Relaxed structures: amorphous SiO2/HfO2 with an oxide layer of 50% Mo and 50% Pa

Each slab has the added oxide between SiO2 below and HfO2 above. Learned potentials melted, quenched and relaxed it. DFT then relaxed only its middle, for up to 12 steps.

A slab (Hf24Mo4O118Pa4Si24), relaxed in r2SCAN:
174
Lattice="10.5 0 0 0 10.5 0 0 0 30" pbc="T T F"
O 6.674 5.241 5.102
O 9.338 4.465 5.243
O 5.724 2.921 5.347
O 8.583 6.984 5.332
O 5.652 0.36 5.476
O 0.932 2.723 5.619
O 3.814 4.537 5.558
O 0.122 8.522 5.574
O 7.84 9.416 5.57
Si 8.158 5.497 5.732
O 5.369 8.294 5.722
O 1.144 0.239 5.817
Si 5.435 4.437 5.801
O 3.397 1.702 5.91
O 3.029 6.829 5.939
Si 9.041 8.372 5.988
Si 5.002 1.686 6.093
Si 6.322 9.556 6.136
Si 0.051 3.935 6.197
Si 1.845 1.586 6.319
O 1.177 5.092 6.419
Si 1.333 9.261 6.421
Si 2.759 5.348 6.52
O 2.973 9.179 6.464
Si 4.019 7.942 6.554
O 5.596 4.886 7.363
O 8.157 5.403 7.359
O 5.412 1.902 7.638
O 9.838 3.473 7.591
O 8.956 8.503 7.61
O 6.14 9.698 7.754
O 1.737 1.59 7.939
O 4.577 7.365 7.991
O 0.969 8.95 7.977
O 3.217 5.222 8.103
Si 8.679 4.283 8.41
Si 4.744 5.787 8.416
Si 5.628 0.55 8.564
Si 9.995 9.21 8.622
O 9.903 0.354 8.672
O 7.448 3.324 8.868
O 4.187 0.052 9.115
Si 0.914 0.962 9.209
O 6.688 1.137 9.602
O 9.21 5.024 9.765
O 2.769 7.944 9.753
O 4.92 6.088 10.009
Si 3.274 9.533 9.988
O 1.871 10.384 10.023
O 9.681 8.582 10.067
O 0.55 2.003 10.416
Si 7.134 2.628 10.376
Si 4.011 7.323 10.659
O 7.785 6.922 10.963
O 4.471 8.87 11.014
O 7.404 9.613 11.016
O 8.565 1.665 11.053
O 7.182 4.145 11.136
Si 8.282 5.362 11.076
Si 8.487 8.381 11.151
Si 7.33 0.579 11.737
Si 10.114 1.776 11.713
O 6.309 1.847 11.751
O 3.568 6.602 12.057
O 0.788 6.927 12.344
O 9.097 5.326 12.475
O 3.423 0.435 12.564
O 10.339 0.407 12.552
O 9.136 8.575 12.617
O 10.158 3.01 12.724
Mo 2.165 6.612 13.239
O 7.865 0.301 13.25
O 4.323 2.975 13.35
Si 9.285 9.975 13.423
Si 9.264 4.107 13.52
O 7.765 3.552 13.833
Mo 3.507 1.421 13.927
O 2.048 5.024 14.001
O 5.749 5.658 13.976
O 5.631 8.473 14.076
O 1.933 2.163 14.283
O 2.337 7.915 14.463
Pa 5.895 3.576 14.745
O 8.033 7.194 14.747
Mo 6.221 7.137 14.929
O 9.938 4.466 14.955
O 9.587 9.674 14.964
O 5.089 1.542 15.186
O 3.217 10.471 15.391
Pa 1.836 3.806 15.966
O 4.165 4.138 15.974
O 4.512 7.01 16.055
Hf 3.234 8.64 16.148
O 7.953 2.623 16.253
Hf 8.731 8.411 16.285
O 6.685 5.055 16.436
O 10.058 6.991 16.602
O 2.118 5.767 16.743
O 6.798 7.857 16.683
O 7.499 10.308 16.753
O 2.507 2.122 16.881
Pa 8.889 4.748 17.008
Hf 4.146 1 17.052
O 0.144 3.815 17.313
O 4.756 9.518 17.271
O 1.674 8.858 17.43
Mo 7.566 1.408 17.523
O 5.769 1.995 17.705
Pa 4.591 5.541 17.715
Hf 1.003 6.859 18.058
O 9.092 1.288 18.406
O 8.435 8.351 18.517
Hf 6.414 8.958 18.492
O 7.978 3.729 18.605
O 3.297 4.18 18.58
O 3.077 7.115 18.738
O 9.881 5.914 18.871
O 3.454 0.463 18.957
O 5.596 7.151 18.998
O 6.933 0.375 19.293
Hf 1.764 9.726 19.376
O 5.56 4.751 19.62
O 0.568 8.022 19.744
O 0.353 0.315 19.978
Hf 9.193 7.357 20.244
O 5.365 9.227 20.313
Hf 8.922 0.472 20.356
Hf 7.234 3.904 20.404
Hf 4.151 7.511 20.446
Hf 3.929 3.817 20.471
Hf 4.739 0.694 20.559
O 5.617 2.487 20.63
O 8.043 5.733 20.918
O 2.886 9.092 20.91
O 3.115 2.054 20.979
O 8.253 2.226 20.989
O 3.26 5.689 20.994
O 8.371 9.118 20.971
O 4.266 0.416 22.594
O 9.517 0.424 22.599
O 4.26 3.919 22.589
O 9.511 3.933 22.596
O 4.267 7.414 22.597
O 9.519 7.438 22.606
O 1.736 0.422 22.791
O 6.986 0.423 22.794
O 1.73 3.922 22.782
O 6.983 3.928 22.789
O 1.737 7.425 22.794
O 6.989 7.427 22.801
Hf 2.847 2.173 23.071
Hf 8.096 2.177 23.075
Hf 2.85 5.671 23.072
Hf 8.101 5.677 23.085
Hf 2.852 9.172 23.078
Hf 8.105 9.177 23.09
Hf 0.263 0.426 24.183
Hf 5.512 0.42 24.182
Hf 0.263 3.925 24.179
Hf 5.508 3.921 24.177
Hf 0.268 7.427 24.189
Hf 5.514 7.42 24.185
O 4.211 2.172 24.548
O 9.462 2.184 24.549
O 1.406 2.176 24.601
O 6.653 2.173 24.6
O 1.412 5.671 24.6
O 4.215 5.665 24.551
O 6.658 5.67 24.61
O 9.47 5.681 24.559
O 1.412 9.177 24.606
O 4.217 9.169 24.555
O 6.658 9.174 24.612
O 9.468 9.185 24.57

A slab (Hf24Mo4O118Pa4Si24), relaxed in r2SCAN:
174
Lattice="10.5 0 0 0 10.5 0 0 0 30" pbc="T T F"
O 9.456 5.36 5.083
O 6.75 5.894 5.105
O 4.896 7.964 5.079
O 4.37 0.25 5.38
O 0.571 7.324 5.38
O 1.628 4.806 5.466
O 4.18 5.397 5.537
O 2.514 9.02 5.481
Si 5.356 6.507 5.698
O 6.089 2.103 5.846
O 3.513 2.834 5.825
Si 0.357 5.767 5.819
Si 4.083 9.208 5.804
O 0.042 10.028 5.834
Si 8.049 5.33 5.91
Si 1.043 8.726 6.04
Si 3.06 4.377 6.138
Si 4.574 1.642 6.198
O 7.927 3.803 6.419
O 8.487 1.21 6.615
Si 7.349 2.369 6.827
Si 9.803 0.37 7.038
O 8.207 6.273 7.231
O 5.62 6.753 7.281
O 0.142 5.611 7.44
O 4.476 9.098 7.385
O 1.114 8.47 7.632
O 0.369 1.413 7.742
O 4.504 1.344 7.802
O 2.906 4.525 7.762
Si 4.758 7.742 8.218
O 9.441 9.755 8.166
Si 9.351 6.058 8.345
O 6.78 2.412 8.363
O 3.315 7.041 8.385
Si 0.017 8.71 8.79
Si 3.305 5.506 9.018
Si 5.463 1.725 9.062
O 9.681 7.386 9.172
Si 0.335 1.799 9.31
O 8.753 4.891 9.275
O 5.567 8.071 9.549
O 0.358 3.394 9.595
O 4.806 5.304 9.689
O 6.063 0.453 9.894
O 9.403 1.291 9.915
O 0.856 9.102 10.097
O 4.645 2.574 10.162
O 1.478 1.171 10.267
O 2.338 5.38 10.343
Si 9.715 4.24 10.371
O 3.495 9.024 10.84
Si 4.973 8.369 11.019
O 10.385 5.504 11.101
Si 5.254 5.518 11.252
Si 1.939 8.867 11.271
Si 9.03 1.671 11.446
O 8.874 3.316 11.415
Si 6.321 0.267 11.492
O 6.896 5.43 11.598
Si 1.386 5.841 11.585
O 4.774 6.968 11.764
O 6.112 9.192 11.799
O 7.778 0.823 11.924
Si 1.329 1.062 11.91
O 1.644 7.404 11.9
Hf 4.171 2.594 12.12
O 4.576 4.501 12.259
O 5.248 1.011 12.392
O 10.304 1.355 12.384
O 1.679 10.039 12.356
O 2.31 2.166 12.494
O 1.376 5.096 13.058
Mo 7.57 5.113 13.316
O 7.456 3.479 13.666
O 9.318 5.714 13.7
O 4.65 2.729 14.238
Si 0.324 5.367 14.289
O 6.421 5.862 14.373
O 3.756 7.409 14.555
O 1.014 6.665 15.076
O 2.531 1.206 15.213
O 0.149 4.248 15.434
Mo 4.061 1.984 15.711
Mo 2.545 7.492 15.721
O 5.121 0.623 16.134
O 3.298 4.023 16.133
O 7.705 8.865 16.125
O 2.263 9.177 16.156
O 7.58 4.421 16.34
O 7.808 1.496 16.489
Pa 5.615 5.069 16.583
O 0.336 2.087 16.818
Hf 8.933 3.094 16.88
O 10.189 10.008 16.87
Hf 1.497 0.448 16.984
O 5.43 2.983 16.958
O 3.226 6.62 17.138
Pa 1.553 3.884 17.29
O 9.827 7.355 17.3
Mo 8.855 8.906 17.346
O 6.46 6.617 17.389
O 3.06 1.808 17.497
Pa 6.446 1.187 17.977
O 10.113 4.182 18.18
O 8.059 10.263 18.638
O 7.97 2.715 18.71
O 4.884 5.275 18.95
O 1.776 0.113 18.963
O 4.844 0.078 19.01
O 1.618 5.427 19.027
O 1.441 7.931 19.055
O 8.348 7.989 19.089
O 1.762 2.859 19.154
O 4.932 7.879 19.195
O 8.356 5.566 19.266
Hf 10.215 6.765 19.293
Hf 3.171 6.882 19.413
Hf 6.631 6.735 19.487
Hf 3.336 1.523 19.599
O 5.238 2.527 19.601
Pa 8.671 3.897 20.427
Hf 1.345 9.393 20.594
Hf 1.498 4.099 20.698
Hf 4.815 4.148 20.665
Hf 4.989 9.34 20.666
Hf 8.401 9.494 20.657
O 10.143 8.136 20.752
O 10.294 2.9 20.88
O 3.139 8.26 20.889
O 6.59 5.217 21.04
O 10.296 5.437 20.996
O 3.215 5.525 21.048
O 6.713 8.128 20.96
O 10.136 0.092 21.098
O 3.222 0.226 21.142
O 6.728 0.185 21.102
O 3.195 2.965 21.097
O 1.442 4.291 22.772
O 4.949 4.292 22.774
O 8.443 4.288 22.776
O 1.442 9.541 22.772
O 4.952 9.541 22.773
O 8.443 9.539 22.776
O 1.442 1.564 22.965
O 4.944 1.566 22.966
O 8.441 1.564 22.972
O 1.444 6.815 22.964
O 4.946 6.816 22.968
O 8.444 6.814 22.97
Hf 6.693 0.448 23.261
Hf 10.191 0.449 23.258
Hf 3.194 0.452 23.256
Hf 3.195 5.702 23.256
Hf 6.695 5.699 23.26
Hf 10.193 5.7 23.258
Hf 1.443 3.035 24.354
Hf 4.944 3.035 24.356
Hf 8.443 3.035 24.359
Hf 1.446 8.285 24.354
Hf 4.947 8.285 24.356
Hf 8.446 8.284 24.359
O 3.193 4.328 24.726
O 6.693 4.325 24.733
O 10.192 4.327 24.73
O 3.195 9.578 24.724
O 6.694 9.575 24.735
O 10.194 9.577 24.731
O 3.192 1.888 24.78
O 6.691 1.885 24.786
O 10.194 1.887 24.783
O 3.195 7.138 24.781
O 6.695 7.134 24.785
O 10.197 7.137 24.782

A slab (Hf24Mo4O118Pa4Si24), relaxed in r2SCAN:
174
Lattice="10.5 0 0 0 10.5 0 0 0 30" pbc="T T F"
O 3.771 7.743 5.102
O 9.585 5.311 5.206
O 9.465 2.635 5.329
O 9.933 0.17 5.38
O 1.26 6.575 5.379
O 5.697 9.625 5.383
O 1.648 9.165 5.48
O 7.476 1.032 5.743
Si 2.315 7.725 5.798
O 9.752 8.157 5.759
Si 10.224 6.617 5.944
O 6.062 6.858 5.873
Si 5.131 8.196 5.889
Si 9.016 1.282 6.097
O 4.958 1.707 6.079
Si 9.757 3.975 6.134
Si 0.182 9.459 6.096
Si 6.038 0.501 6.206
O 5.662 4.224 6.448
O 0.708 3.971 6.851
Si 4.71 3.021 7.018
O 3.136 3.356 7.045
Si 5.891 5.716 7.048
O 8.655 4.036 7.323
O 2.402 7.455 7.409
O 9.818 6.382 7.515
O 4.741 8.423 7.46
O 9.345 1.273 7.717
O 0.458 9.829 7.672
O 6.136 0.165 7.765
Si 1.774 3.389 7.916
O 4.539 5.926 7.939
O 7.151 5.95 8.036
Si 8.667 5.42 8.156
Si 3.788 7.325 8.216
O 1.317 1.88 8.347
Si 0.189 0.711 8.506
O 5.104 2.772 8.562
O 1.897 4.351 9.178
Si 5.803 10.39 9.319
O 4.19 10.176 9.568
O 9.121 5.598 9.733
O 3.492 7.651 9.733
O 6.544 9.068 9.931
O 0.01 0.228 10.021
Si 5.259 2.517 10.148
O 6.22 1.206 10.207
O 10.225 8.089 10.523
Si 3.554 9.049 10.553
Si 2.047 4.742 10.733
O 5.835 3.905 10.773
Si 9.975 6.491 10.81
O 5.914 6.593 10.772
O 3.891 2.126 10.949
O 3.563 5.255 10.963
O 2.062 9.375 11.01
Si 0.439 9.484 10.985
O 0.947 5.865 11.053
Si 6.119 8.153 11.222
Si 5.145 5.279 11.312
O 1.804 3.457 11.682
O 4.663 8.756 11.726
Si 2.923 2.418 12.229
O 9.158 6.408 12.226
O 7.281 8.206 12.336
O 0.006 9.94 12.472
O 10.1 2.211 12.593
O 5.261 5.342 12.931
O 2.264 1.136 12.986
O 3.834 3.145 13.357
Mo 0.057 0.969 13.606
Mo 8.194 7.133 13.666
Si 4.37 4.529 14.008
O 9.091 0.679 14.533
O 3.098 5.398 14.512
O 9.372 8.045 14.499
O 8.227 5.578 14.6
O 6.601 7.524 14.656
O 1.141 9.725 14.995
O 6.944 9.994 15.03
O 0.898 1.827 15.117
Pa 2.846 0.56 15.319
O 5.27 4.144 15.274
O 4.254 9.063 15.376
O 8.408 3.208 15.64
O 4.701 1.429 15.679
O 0.952 4.559 15.896
Si 2.252 5.51 15.896
Mo 5.878 8.721 15.907
O 1.774 7.077 16.026
Pa 7.89 0.8 16.44
Mo 8.39 4.797 16.402
Pa 0.361 8.441 16.549
O 2.683 2.512 16.726
O 9.437 6.334 16.87
Hf 0.697 2.918 17.034
Pa 4.715 3.122 17.033
O 9.197 9.378 16.96
O 3.239 5.194 17.177
O 5.927 7.407 17.178
O 2.481 10.32 17.167
O 9.735 1.433 17.26
O 6.813 4.902 17.253
O 6.242 9.931 17.317
O 6.469 2.083 17.63
O 9.332 4.016 17.814
O 1.142 4.338 18.686
O 7.954 0.433 18.822
O 4.176 1.802 18.84
Hf 6.003 6.149 18.784
O 1.074 1.785 18.886
O 0.981 6.907 18.918
O 0.845 9.58 18.871
O 4.199 7.053 19.024
Hf 9.849 5.602 19.133
O 7.968 6.628 19.134
O 4.342 9.796 19.143
Hf 2.595 0.271 19.206
Hf 5.995 0.497 19.206
O 4.872 4.428 19.202
Hf 9.841 0.482 19.264
Hf 2.704 5.613 19.255
O 6.354 9.31 20.424
Hf 0.868 3.066 20.542
O 9.844 4.275 20.539
Hf 0.864 8.232 20.53
O 9.488 9.314 20.466
Hf 4.297 2.903 20.582
Hf 7.929 8.058 20.612
Hf 4.37 8.337 20.561
O 2.681 4.189 20.695
O 2.542 9.398 20.759
O 9.987 1.511 20.924
O 2.709 1.602 20.949
O 5.895 1.638 20.88
O 6.063 6.815 20.865
O 2.602 6.872 20.968
O 9.754 6.862 20.964
O 0.906 2.764 22.635
O 4.412 2.764 22.628
O 7.91 2.765 22.631
O 0.911 8.015 22.645
O 4.413 8.016 22.645
O 7.914 8.018 22.646
O 0.91 0.237 22.832
O 4.411 0.236 22.831
O 7.911 0.237 22.839
O 0.912 5.489 22.832
O 4.412 5.49 22.828
O 7.911 5.492 22.833
Hf 2.661 1.354 23.115
Hf 6.161 1.352 23.116
Hf 9.66 1.355 23.12
Hf 2.662 6.606 23.126
Hf 6.161 6.607 23.125
Hf 9.662 6.608 23.127
Hf 0.911 4.018 24.219
Hf 4.411 4.016 24.213
Hf 7.909 4.016 24.217
Hf 0.911 9.271 24.227
Hf 4.41 9.271 24.228
Hf 7.911 9.269 24.231
O 2.662 2.725 24.584
O 6.16 2.723 24.586
O 9.657 2.724 24.592
O 2.663 5.165 24.646
O 6.159 5.164 24.646
O 9.661 5.165 24.647
O 2.661 7.977 24.599
O 6.162 7.975 24.601
O 9.664 7.977 24.602
O 2.661 10.421 24.649
O 6.157 10.418 24.652
O 9.662 10.42 24.653

A slab (Hf24Mo4O118Pa4Si24), relaxed in r2SCAN:
174
Lattice="10.5 0 0 0 10.5 0 0 0 30" pbc="T T F"
O 0.125 0.099 5.045
O 0.422 7.996 5.102
O 8.546 9.056 5.348
O 2.744 9.601 5.252
O 8.246 1.367 5.469
Si 1.164 9.407 5.51
O 8.871 6.288 5.612
O 7.656 3.997 5.653
Si 9.131 0.048 5.751
Si 9.46 7.758 5.832
O 4.395 0.877 6.201
O 6.388 6.367 6.189
O 4.925 8.612 6.266
Si 7.702 5.45 6.388
Si 3.871 9.848 6.436
Si 7.792 2.586 6.459
O 3.899 6.18 6.909
Si 5.206 7.167 6.949
O 3.931 3.467 7.013
O 6.352 2.299 7.112
O 1.158 9.436 7.122
Si 4.771 2.083 7.245
O 9.299 10.493 7.381
O 9.624 7.905 7.468
O 8.867 2.793 7.67
Si 3.706 4.853 7.845
Si 10.282 9.322 7.928
O 7.91 5.144 7.993
O 3.472 9.816 8.024
O 2.251 5.004 8.543
O 5.641 7.363 8.514
O 4.45 1.598 8.758
Si 8.786 3.986 8.781
O 10.276 4.47 9.023
O 4.761 5.053 9.116
Si 3.422 0.417 9.207
O 1.886 0.935 9.341
O 0.034 9.538 9.501
Si 1.182 4.749 9.698
Si 4.971 6.553 9.767
Si 0.598 0.412 10.187
O 8.178 3.431 10.175
O 3.522 7.142 10.228
O 9.87 1.44 10.315
O 1.068 6.153 10.493
O 4.122 10.488 10.616
O 1.711 3.6 10.725
O 7.229 1.061 10.832
Si 8.526 2.058 10.997
O 5.876 6.743 11.117
O 4.987 2.768 11.35
Si 2.377 6.676 11.286
Mo 5.431 1.152 11.435
O 1.212 0.038 11.617
O 1.83 7.946 12.099
O 2.939 5.413 12.169
Si 2.134 3.956 12.275
O 8.757 2.289 12.563
Si 5.889 7.467 12.568
O 7.176 8.528 12.61
Si 1.323 9.349 12.664
O 0.712 4.336 12.978
O 9.136 6.582 13.049
O 4.532 8.214 13.001
O 5.401 0.756 13.069
O 2.769 2.74 13.104
O 10.27 9.162 13.187
Mo 8.775 8.147 13.505
O 6.293 6.391 13.73
O 2.423 9.766 13.78
O 0.357 1.599 14.088
Si 9.314 2.126 14.093
Si 3.619 8.704 14.297
Si 0.313 4.496 14.519
O 9.307 3.762 14.655
O 2.866 7.37 14.832
O 0.544 6.054 14.921
O 8.404 1.18 14.992
Pa 2.26 1.852 15.091
O 8.569 8.166 15.229
O 3.492 4.019 15.375
O 6.211 3.951 15.394
Mo 6.418 5.629 15.434
O 4.447 9.509 15.354
O 1.075 3.619 15.631
Si 1.706 6.805 15.82
O 4.129 1.772 16.341
O 7.964 5.881 16.293
O 1.728 0.36 16.491
O 5.176 6.144 16.532
O 0.941 8.033 16.551
O 6.751 10.067 16.826
Hf 8.352 0.663 17
O 9.922 2.109 17.045
O 2.306 5.866 16.991
Hf 4.883 0.043 17.059
Pa 3.995 4.103 17.2
Pa 9.155 3.861 17.305
Hf 9.168 7.663 17.32
O 7.406 2.544 17.424
O 9.642 9.647 17.398
O 10.13 5.806 17.548
O 2.263 2.731 17.965
O 3.523 9.395 17.994
Pa 1.477 9.564 18.176
O 7.67 7.589 18.593
O 5.438 0.886 18.928
O 5.371 3.902 18.872
Hf 1.268 5.931 18.887
O 10.405 7.785 18.954
O 0.403 0.994 19.094
O 0.375 3.939 19.108
O 3.044 4.826 19.131
O 8.217 0.871 19.195
O 8.224 4.104 19.282
O 2.321 7.622 19.347
Hf 6.814 2.415 19.498
O 2.756 0.791 19.612
Mo 1.621 2.307 19.581
Hf 6.907 7.626 20.369
O 5.354 6.3 20.476
O 5.412 9.044 20.496
Hf 4.45 0.455 20.669
Hf 9.509 0.708 20.708
Hf 4.303 4.402 20.668
Hf 3.765 7.704 20.739
Hf 9.553 4.22 20.781
O 0.255 5.918 20.753
Hf 9.986 7.855 20.941
O 0.296 9.623 20.858
O 0.153 2.444 21.017
O 5.286 2.419 20.959
O 2.677 2.894 21.01
O 8.231 9.14 21.141
O 8.104 2.461 21.246
O 8.197 6.232 21.214
O 3.048 9.489 21.322
O 2.977 5.929 21.352
O 4.101 0.727 22.877
O 9.353 0.728 22.888
O 4.101 4.234 22.882
O 9.352 4.231 22.889
O 4.1 7.727 22.879
O 9.353 7.725 22.888
O 1.574 0.727 23.075
O 6.825 0.728 23.078
O 1.571 4.231 23.069
O 6.826 4.229 23.079
O 1.57 7.724 23.075
O 6.825 7.729 23.081
Hf 2.69 2.48 23.356
Hf 7.943 2.478 23.369
Hf 2.691 5.978 23.361
Hf 7.943 5.98 23.372
Hf 2.688 9.476 23.358
Hf 7.941 9.479 23.371
Hf 0.108 0.727 24.469
Hf 5.351 0.727 24.463
Hf 0.109 4.227 24.47
Hf 5.355 4.229 24.466
Hf 0.106 7.725 24.473
Hf 5.35 7.728 24.467
O 4.058 2.479 24.831
O 9.312 2.478 24.843
O 4.056 5.987 24.84
O 9.31 5.984 24.849
O 4.058 9.479 24.831
O 9.314 9.48 24.842
O 1.255 2.48 24.886
O 6.499 2.478 24.89
O 1.255 5.973 24.893
O 6.498 5.977 24.894
O 1.256 9.475 24.892
O 6.499 9.479 24.894

A slab (Hf24Mo4O118Pa4Si24), relaxed in r2SCAN:
174
Lattice="10.5 0 0 0 10.5 0 0 0 30" pbc="T T F"
O 7.008 1.477 5.152
O 7.602 4.289 5.185
O 7.91 9.407 5.238
O 3.692 1.853 5.353
O 8.846 6.849 5.411
O 3.615 4.779 5.453
O 2.352 7.379 5.528
O 5.194 10.15 5.557
O 0.074 8.82 5.761
Si 6.789 10.482 5.797
Si 7.038 2.917 5.922
O 2.514 9.981 5.855
Si 9.007 8.393 5.964
Si 3.836 0.393 6.107
Si 3.943 3.288 6.107
Si 7.943 5.652 6.058
Si 1.629 8.667 6.249
Si 2.973 6.073 6.276
O 6.534 6.389 6.37
O 5.534 3.272 6.463
O 1.665 5.462 7.027
O 8.116 2.613 7.088
O 2.869 3.189 7.337
O 4.109 6.675 7.282
O 8.678 5.124 7.422
O 6.96 10.434 7.418
O 0.127 3.354 7.641
O 8.649 8.45 7.562
O 3.984 0.674 7.712
Si 5.672 6.67 7.701
Si 1.584 4.051 7.805
Si 9.042 3.619 7.936
O 1.655 8.47 7.875
Si 7.398 9.168 8.338
O 6.181 8.06 8.397
O 5.913 5.393 8.669
Si 3.299 0.532 9.162
O 1.861 4.278 9.42
O 8.897 3.778 9.532
Si 1.73 8.617 9.47
O 1.916 10.239 9.488
O 3.059 1.999 9.727
O 7.728 9.844 9.756
O 4.359 10.226 10.055
Si 5.822 4.986 10.235
O 2.954 7.786 10.158
O 0.383 8.135 10.214
O 5.317 3.447 10.443
Si 2.15 3.089 10.492
O 0.745 2.474 10.89
Si 8.757 4.618 10.929
O 4.821 6.052 10.9
O 7.232 5.126 10.993
O 9.594 6.017 11.251
Si 8.255 10.082 11.27
O 9.308 0.81 11.375
Si 3.957 7.306 11.36
Si 10.037 7.601 11.493
Si 4.63 2.723 11.742
O 8.777 8.611 11.679
Si 4.121 10.042 11.654
O 3.136 3.375 11.781
O 4.852 8.581 11.863
Si 10.095 2.127 11.971
O 9.128 3.468 12.019
O 4.603 1.082 12.075
O 7.032 0.061 12.258
O 2.714 9.828 12.417
O 3.106 6.772 12.621
O 5.762 2.958 12.916
O 0.316 7.707 12.908
O 1.117 5.064 13.176
O 0.305 1.799 13.353
Mo 6.475 1.317 13.531
Si 2.508 5.708 13.706
Hf 1.965 8.791 13.999
O 7.892 1.75 14.323
O 3.38 4.57 14.362
Pa 10.065 5.805 14.402
O 7.891 6.024 14.427
O 5.489 0.55 14.731
O 9.612 3.92 14.729
O 1.965 6.861 14.76
O 0.756 9.942 14.925
O 5.29 6.662 14.999
Hf 0.961 1.402 15.139
O 5.752 4.031 15.229
O 2.983 1.557 15.271
O 3.376 9.142 15.419
O 8.196 9.565 15.491
Mo 6.586 5.456 15.587
O 1.184 3.151 16.236
Pa 3.322 3.528 16.337
O 9.737 1.487 16.438
O 10.492 5.561 16.456
Hf 4.332 0.313 16.608
O 7.846 4.547 16.73
Pa 4.082 7.433 16.713
Mo 8.415 0.166 16.753
Hf 9.609 3.629 16.777
O 3.029 5.609 16.81
O 6.869 0.979 17.114
O 5.404 9.087 17.097
O 4.729 2.238 17.168
O 6.037 6.186 17.22
O 2.429 0.333 17.507
O 2.434 7.601 18.233
O 8.725 9.774 18.297
O 2.649 3.898 18.534
Pa 1.238 5.76 18.476
O 10.279 4.037 18.627
O 4.706 0.344 18.712
O 10.238 7.14 18.736
O 5.341 4.045 18.895
O 4.782 7.393 18.926
Hf 6.015 2.019 19.014
O 0.328 0.504 19.136
O 7.976 2.588 19.22
Hf 5.976 9.25 19.224
Mo 2.064 0.402 19.312
Hf 6.177 5.856 19.277
O 7.291 7.723 19.514
O 7.048 0.29 19.96
O 2.533 1.853 20.125
O 7.834 5.371 20.192
O 2.34 9.377 20.241
Hf 9.049 0.385 20.32
Hf 9.158 3.83 20.344
Hf 3.746 3.901 20.285
O 2.458 5.796 20.276
Hf 9.064 7.227 20.332
Hf 3.402 7.613 20.404
O 5.075 2.374 20.751
O 4.901 5.649 20.84
O 10.257 5.581 20.846
O 9.778 9.095 20.837
O 9.993 2.081 20.918
O 4.951 8.927 20.865
O 3.661 0.373 22.492
O 8.911 0.356 22.492
O 3.661 3.867 22.486
O 8.911 3.857 22.486
O 3.661 7.376 22.489
O 8.911 7.36 22.49
O 0.94 0.367 22.688
O 6.19 0.365 22.685
O 0.94 3.864 22.688
O 6.19 3.864 22.682
O 0.938 7.369 22.689
O 6.19 7.368 22.684
Hf 5.075 2.115 22.971
Hf 10.326 2.114 22.973
Hf 5.078 5.616 22.967
Hf 10.328 5.613 22.973
Hf 5.074 9.117 22.974
Hf 10.324 9.116 22.976
Hf 2.411 0.369 24.079
Hf 7.66 0.359 24.076
Hf 2.416 3.867 24.074
Hf 7.663 3.859 24.072
Hf 2.413 7.37 24.076
Hf 7.661 7.36 24.075
O 3.708 2.122 24.448
O 8.955 2.108 24.444
O 3.711 5.62 24.44
O 8.96 5.604 24.445
O 3.706 9.121 24.449
O 1.265 2.119 24.504
O 6.514 2.113 24.499
O 1.27 5.619 24.499
O 6.517 5.613 24.496
O 1.263 9.121 24.505
O 6.513 9.113 24.502
O 8.955 9.105 24.45
